Relaxed point defects in DyGa3Te4 (P2/m)

Each is one defect in a periodic cell, named by the atoms that it adds and removes. Nearby atoms may have rearranged, and its site needn't be the most stable one. Unless it was free, the lattice is the bulk crystal's, which may come from another functional.

One interstitial H atom (Dy2Ga6HTe8), relaxed in r2SCAN with the lattice free:
17
Lattice="-0.0001 -8.2825 -0.0001 2.314 4.1413 -7.2101 6.3263 -0.0002 7.0235" pbc="T T T"
Te 2.393 -6.257 -1.861
Te 7.002 -0.027 -1.928
Te 7.002 4.078 -1.928
Te 2.927 -2.116 -1.788
H 4.974 2.026 -0.858
Ga 7.53 -2.116 -0.344
Ga 7.687 2.025 -0.305
Dy 4.347 -4.395 -0.225
Dy 4.347 0.164 -0.225
Ga 1.417 -2.116 0.413
Ga 1.211 -6.257 0.534
Te 5.675 -2.116 1.52
Te 5.993 2.025 1.766
Te 2.135 -4.194 1.931
Te 2.135 -0.037 1.931
Ga 7.173 -4.156 3.569
Ga 7.174 -0.076 3.57
